Relaxed structures from a DFT study of these cases:
- atomic N on the Al-terminated RuAl(100) surface; 1.4 N atoms/nm²
- subsurface interstitial N under the Al-terminated RuAl(100) surface; 1.4 N atoms/nm²
- inward diffusion of N at the Al-terminated RuAl(100) surface; 1.4 N atoms/nm²
- outward diffusion of N at the Al-terminated RuAl(100) surface; 1.4 N atoms/nm²
- the transition state for diffusion of N into the Al-terminated RuAl(100) surface; 1.4 N atoms/nm²

They can include metastable forms, forms that only their symmetry keeps from distorting, and reference structures, such as a clean host or a free molecule. Many lattices were held, and may come from another functional. Learned potentials proposed many of the starting structures, and made any amorphous part.

A slab (40 Al, 1 N and 32 Ru atoms), relaxed in rev-vdW-DF2 with the first 24 atoms held:
73
Lattice="8.4615 0 0 0 8.4615 0 0 0 25.5" pbc="T T F"
Al 0 0 5.5
Al 4.231 0 5.5
Al 2.115 2.115 5.5
Al 6.346 2.115 5.5
Al 0 4.231 5.5
Al 4.231 4.231 5.5
Al 2.115 6.346 5.5
Al 6.346 6.346 5.5
Ru 2.115 0 6.996
Ru 6.346 0 6.996
Ru 0 2.115 6.996
Ru 4.231 2.115 6.996
Ru 2.115 4.231 6.996
Ru 6.346 4.231 6.996
Ru 0 6.346 6.996
Ru 4.231 6.346 6.996
Al 0 0 8.492
Al 4.231 0 8.492
Al 2.115 2.115 8.492
Al 6.346 2.115 8.492
Al 0 4.231 8.492
Al 4.231 4.231 8.492
Al 2.115 6.346 8.492
Al 6.346 6.346 8.492
Ru 2.115 0 9.988
Ru 6.346 0 9.988
Ru 0 2.116 9.991
Ru 4.231 2.116 9.98
Ru 2.115 4.231 9.988
Ru 6.346 4.231 9.988
Ru 0 6.346 9.987
Ru 4.231 6.346 9.991
Al 4.23 0.006 11.476
Al 2.12 2.116 11.476
Al 6.341 2.116 11.476
Al 0 4.242 11.484
Al 4.23 4.227 11.476
Al 2.105 6.347 11.484
Al 6.356 6.347 11.484
Al 0 8.452 11.484
Ru 2.114 0.001 12.976
Ru 6.346 0.001 12.975
Ru 4.23 2.117 12.968
Ru 8.461 2.117 12.957
Ru 2.114 4.233 12.976
Ru 6.346 4.233 12.976
Ru 0 6.347 12.996
Ru 4.23 6.348 12.957
Al -0.001 0.018 14.474
Al 2.034 2.117 14.459
Al 6.426 2.117 14.459
Al -0.001 4.216 14.475
Al 4.23 4.313 14.46
Al 2.131 6.347 14.474
Al 6.329 6.347 14.474
Al 4.23 8.383 14.459
Ru 4.23 2.117 15.703
Ru 2.13 0.017 16.025
Ru 6.33 0.016 16.025
Ru 2.13 4.217 16.026
Ru 6.33 4.216 16.026
Ru -0.001 6.348 16.019
Ru 8.461 2.117 16.116
Ru 4.23 6.348 16.116
Al 0 -0.001 17.295
Al -0.001 4.234 17.296
Al 2.113 6.348 17.296
Al 6.348 6.347 17.296
Al 4.23 0.183 17.358
Al 2.296 2.117 17.359
Al 6.164 2.116 17.359
Al 4.23 4.05 17.36
N 4.23 2.116 18.039

A slab (40 Al, 1 N and 32 Ru atoms), relaxed in rev-vdW-DF2 with the first 24 atoms held:
73
Lattice="8.4615 0 0 0 8.4615 0 0 0 25.5" pbc="T T F"
Al 0 0 5.5
Al 4.231 0 5.5
Al 2.115 2.115 5.5
Al 6.346 2.115 5.5
Al 0 4.231 5.5
Al 4.231 4.231 5.5
Al 2.115 6.346 5.5
Al 6.346 6.346 5.5
Ru 2.115 0 6.996
Ru 6.346 0 6.996
Ru 0 2.115 6.996
Ru 4.231 2.115 6.996
Ru 2.115 4.231 6.996
Ru 6.346 4.231 6.996
Ru 0 6.346 6.996
Ru 4.231 6.346 6.996
Al 0 0 8.492
Al 4.231 0 8.492
Al 2.115 2.115 8.492
Al 6.346 2.115 8.492
Al 0 4.231 8.492
Al 4.231 4.231 8.492
Al 2.115 6.346 8.492
Al 6.346 6.346 8.492
Ru 2.114 0.001 9.991
Ru 6.347 0.001 9.991
Ru 0 2.116 9.994
Ru 4.231 2.115 9.979
Ru 2.114 4.23 9.991
Ru 6.347 4.23 9.991
Ru 0 6.346 9.979
Ru 4.231 6.346 10.016
Al 0 0.003 11.488
Al 4.23 0.04 11.452
Al 2.112 2.115 11.488
Al 6.349 2.115 11.488
Al 0 4.228 11.488
Al 4.23 4.19 11.453
Al 2.075 6.346 11.452
Al 6.387 6.346 11.453
Ru 4.23 6.346 12.893
Ru 0 2.115 12.994
Ru 4.231 2.115 12.986
Ru 2.132 4.247 12.994
Ru 6.329 4.248 12.994
Ru 0 6.346 12.986
Ru 2.132 8.445 12.994
Ru 6.329 8.444 12.995
Al 4.23 0.084 14.504
Al 2.119 2.116 14.479
Al 6.342 2.115 14.479
Al 4.23 4.147 14.504
Al 0 4.235 14.479
Al 2.031 6.346 14.505
Al 6.429 6.346 14.504
Al -0.001 8.457 14.479
N 4.23 6.347 14.745
Ru 0 2.115 16.027
Ru 4.23 2.115 16.093
Ru 2.133 4.248 16.088
Ru 6.327 4.249 16.088
Ru 8.461 6.346 16.093
Ru 2.132 8.443 16.088
Ru 6.327 8.443 16.088
Ru 4.229 6.346 16.604
Al -0.001 0.027 17.321
Al 2.088 2.115 17.321
Al 6.373 2.115 17.321
Al 8.461 4.203 17.322
Al 4.23 0.12 17.502
Al 4.23 4.11 17.502
Al 1.993 6.346 17.502
Al 6.465 6.346 17.502

A slab (40 Al, 1 N and 32 Ru atoms), relaxed in rev-vdW-DF2 with the first 24 atoms held:
73
Lattice="8.4615 0 0 0 8.4615 0 0 0 25.5" pbc="T T F"
Al 0 0 5.5
Al 4.231 0 5.5
Al 2.115 2.115 5.5
Al 6.346 2.115 5.5
Al 0 4.231 5.5
Al 4.231 4.231 5.5
Al 2.115 6.346 5.5
Al 6.346 6.346 5.5
Ru 2.115 0 6.996
Ru 6.346 0 6.996
Ru 0 2.115 6.996
Ru 4.231 2.115 6.996
Ru 2.115 4.231 6.996
Ru 6.346 4.231 6.996
Ru 0 6.346 6.996
Ru 4.231 6.346 6.996
Al 0 0 8.492
Al 4.231 0 8.492
Al 2.115 2.115 8.492
Al 6.346 2.115 8.492
Al 0 4.231 8.492
Al 4.231 4.231 8.492
Al 2.115 6.346 8.492
Al 6.346 6.346 8.492
Ru 4.263 2.115 9.985
Ru 8.43 2.115 9.985
Ru 6.346 4.238 10.004
Ru 2.115 4.263 9.985
Ru 4.239 6.346 10.004
Ru 8.454 6.346 10.004
Ru 2.115 8.429 9.985
Ru 6.346 8.453 10.004
Al 2.116 2.115 11.196
Al 6.346 2.115 11.504
Al 4.245 4.245 11.498
Al 8.447 4.245 11.498
Al 2.116 6.346 11.504
Al 6.346 6.346 11.544
Al 4.245 8.447 11.498
Al 8.447 8.447 11.498
Ru 6.346 0.03 13.033
Ru -0.001 2.115 13.033
N 2.116 2.115 13.024
Ru 4.232 2.115 13.033
Ru 2.115 4.231 13.033
Ru 6.347 4.2 13.033
Ru 0.03 6.346 13.033
Ru 4.201 6.346 13.033
Ru 2.115 8.46 13.033
Al 6.347 6.346 14.514
Al 6.347 2.115 14.563
Al 4.244 4.243 14.553
Al 8.449 4.244 14.554
Al 2.116 6.345 14.563
Al 4.244 8.448 14.554
Al 8.449 8.448 14.554
Al 2.116 2.115 14.848
Ru 6.347 0.003 16.108
Ru 6.347 4.227 16.108
Ru 0.004 6.346 16.108
Ru 4.228 6.345 16.108
Ru 4.238 2.114 16.155
Ru 8.456 2.114 16.155
Ru 2.116 4.236 16.155
Ru 2.116 8.455 16.155
Al 6.347 2.115 17.4
Al 4.244 4.242 17.388
Al 8.45 4.242 17.388
Al 2.116 6.345 17.4
Al 6.347 6.345 17.358
Al 4.244 8.448 17.389
Al 8.45 8.449 17.388
Al 2.116 2.114 17.479

A slab (40 Al, 1 N and 32 Ru atoms), relaxed in rev-vdW-DF2 with the first 24 atoms held:
73
Lattice="8.4615 0 0 0 8.4615 0 0 0 25.5" pbc="T T F"
Al 0 0 5.5
Al 4.231 0 5.5
Al 2.115 2.115 5.5
Al 6.346 2.115 5.5
Al 0 4.231 5.5
Al 4.231 4.231 5.5
Al 2.115 6.346 5.5
Al 6.346 6.346 5.5
Ru 2.115 0 6.996
Ru 6.346 0 6.996
Ru 0 2.115 6.996
Ru 4.231 2.115 6.996
Ru 2.115 4.231 6.996
Ru 6.346 4.231 6.996
Ru 0 6.346 6.996
Ru 4.231 6.346 6.996
Al 0 0 8.492
Al 4.231 0 8.492
Al 2.115 2.115 8.492
Al 6.346 2.115 8.492
Al 0 4.231 8.492
Al 4.231 4.231 8.492
Al 2.115 6.346 8.492
Al 6.346 6.346 8.492
Ru 2.122 0.005 9.982
Ru 4.229 2.117 9.981
Ru 8.455 2.11 9.982
Ru 2.109 4.237 10.005
Ru 6.341 4.225 9.982
Ru 0.007 6.34 10.005
Ru 4.236 6.352 9.982
Ru 6.348 8.46 9.981
Al 4.248 0.017 11.479
Al 2.108 2.127 11.461
Al 6.329 2.099 11.479
Al 4.219 4.238 11.461
Al 8.434 4.204 11.473
Al 6.358 6.339 11.461
Al 2.143 6.373 11.473
Al 0.007 8.45 11.461
Ru 2.124 0.041 12.956
Ru 4.205 2.141 12.978
Ru 8.452 2.074 12.956
Ru 2.109 4.237 12.99
Ru 6.305 4.222 12.956
Ru 0.007 6.34 12.99
Ru 4.272 6.356 12.956
Ru 6.372 8.436 12.979
Al 0.017 0.019 14.477
Al 4.272 0.042 14.467
Al 2.098 2.097 14.477
Al 6.304 2.074 14.467
Al 8.225 3.994 14.46
Al 4.25 4.248 14.477
N 1.058 5.289 14.49
Al 6.327 6.329 14.477
Al 2.352 6.583 14.46
Ru 0.005 6.341 16.05
Ru 2.125 0.022 16.069
Ru 4.211 2.136 16.059
Ru 8.452 2.094 16.069
Ru 2.11 4.237 16.05
Ru 6.324 4.221 16.069
Ru 4.252 6.356 16.069
Ru 6.366 8.442 16.059
Al 4.248 0.018 17.308
Al 2.097 2.133 17.318
Al 6.328 2.098 17.308
Al 4.214 4.25 17.318
Al 8.43 4.2 17.332
Al 6.363 6.328 17.318
Al 2.146 6.378 17.332
Al 0.019 8.445 17.318

A slab (40 Al, 1 N and 32 Ru atoms), relaxed in rev-vdW-DF2 with the first 24 atoms held:
73
Lattice="8.4615 0 0 0 8.4615 0 0 0 25.5" pbc="T T F"
Al 0 0 5.5
Al 4.231 0 5.5
Al 2.115 2.115 5.5
Al 6.346 2.115 5.5
Al 0 4.231 5.5
Al 4.231 4.231 5.5
Al 2.115 6.346 5.5
Al 6.346 6.346 5.5
Ru 2.115 0 6.996
Ru 6.346 0 6.996
Ru 0 2.115 6.996
Ru 4.231 2.115 6.996
Ru 2.115 4.231 6.996
Ru 6.346 4.231 6.996
Ru 0 6.346 6.996
Ru 4.231 6.346 6.996
Al 0 0 8.492
Al 4.231 0 8.492
Al 2.115 2.115 8.492
Al 6.346 2.115 8.492
Al 0 4.231 8.492
Al 4.231 4.231 8.492
Al 2.115 6.346 8.492
Al 6.346 6.346 8.492
Ru 2.115 0 9.988
Ru 6.346 0 9.986
Ru 0 2.116 9.986
Ru 4.231 2.116 9.988
Ru 2.115 4.231 9.986
Ru 6.344 4.228 9.984
Ru 0.003 6.349 9.984
Ru 4.231 6.346 9.986
Al 0.003 0.003 11.477
Al 4.232 0 11.476
Al 2.115 2.116 11.476
Al 6.343 2.113 11.477
Al 4.228 4.228 11.477
Al 8.459 4.234 11.471
Al 2.118 6.35 11.477
Al 6.349 6.343 11.471
Ru 2.123 0.008 12.986
Ru 4.224 2.108 12.986
Ru 8.459 2.12 12.968
Ru 2.111 4.234 12.968
Ru 6.343 4.228 12.961
Ru 0.003 6.35 12.961
Ru 4.236 6.344 12.968
Ru 6.349 8.457 12.968
Al 0.021 0.015 14.444
Al 6.326 2.102 14.444
Al 4.217 4.211 14.444
Al 8.459 4.234 14.435
Al 6.349 6.344 14.436
Al 2.13 6.367 14.444
Al 2.107 2.125 14.468
Al 4.24 8.454 14.468
Ru 8.457 2.122 16.006
Ru 2.11 4.236 16.006
Ru 6.332 4.217 15.974
Ru 4.237 6.343 16.006
Ru 0.015 6.362 15.973
Ru 6.351 8.456 16.006
Ru 2.165 0.05 16.072
Ru 4.182 2.067 16.073
Al 8.454 0.006 17.239
Al 6.354 2.11 17.239
Al 4.226 4.239 17.239
Al 8.428 4.266 17.247
Al 2.122 6.339 17.239
Al 6.381 6.313 17.248
Al 1.932 2.301 17.447
Al 4.416 8.278 17.447
N 3.173 1.058 17.796

A slab (40 Al, 1 N and 32 Ru atoms), relaxed in rev-vdW-DF2 with the first 24 atoms held:
73
Lattice="8.4615 0 0 0 8.4615 0 0 0 25.5" pbc="T T F"
Al 0 0 5.5
Al 4.231 0 5.5
Al 2.115 2.115 5.5
Al 6.346 2.115 5.5
Al 0 4.231 5.5
Al 4.231 4.231 5.5
Al 2.115 6.346 5.5
Al 6.346 6.346 5.5
Ru 2.115 0 6.996
Ru 6.346 0 6.996
Ru 0 2.115 6.996
Ru 4.231 2.115 6.996
Ru 2.115 4.231 6.996
Ru 6.346 4.231 6.996
Ru 0 6.346 6.996
Ru 4.231 6.346 6.996
Al 0 0 8.492
Al 4.231 0 8.492
Al 2.115 2.115 8.492
Al 6.346 2.115 8.492
Al 0 4.231 8.492
Al 4.231 4.231 8.492
Al 2.115 6.346 8.492
Al 6.346 6.346 8.492
Ru 2.118 0 9.985
Ru 6.343 0 9.986
Ru 0 2.115 9.987
Ru 4.231 2.112 9.985
Ru 2.116 4.231 9.986
Ru 6.346 4.231 9.987
Ru 0 6.347 9.987
Ru 4.231 6.349 9.985
Al 0 0 11.458
Al 4.231 0 11.479
Al 2.118 2.113 11.474
Al 6.344 2.113 11.474
Al 0.002 4.231 11.455
Al 4.23 4.231 11.457
Al 2.118 6.348 11.474
Al 6.344 6.349 11.474
Ru 2.113 0 12.976
Ru 6.349 0 12.976
Ru 0 2.08 12.974
Ru 4.231 2.118 12.976
Ru 2.151 4.231 12.974
Ru 6.31 4.231 12.973
Ru 4.231 6.344 12.976
Ru 0 6.382 12.974
Al 8.458 4.231 14.172
Al 2.128 2.101 14.448
Al 6.333 2.103 14.449
Al 2.128 6.36 14.448
Al 6.333 6.359 14.449
Al 0 0 14.487
Al 4.231 0 14.464
Al 4.232 4.231 14.487
Ru 2.09 0 16.049
Ru 6.37 0 16.05
Ru 4.231 2.141 16.049
N 0.003 4.231 16.029
Ru 0.001 2.147 16.08
Ru 2.084 4.23 16.079
Ru 6.38 4.231 16.08
Ru 0.001 6.314 16.08
Ru 4.231 6.32 16.05
Al -0.001 0 17.336
Al 4.23 0 17.267
Al 4.233 4.23 17.335
Al 2.146 2.085 17.353
Al 6.316 2.086 17.351
Al 2.146 6.377 17.353
Al 6.317 6.376 17.352
Al -0.001 4.231 17.919
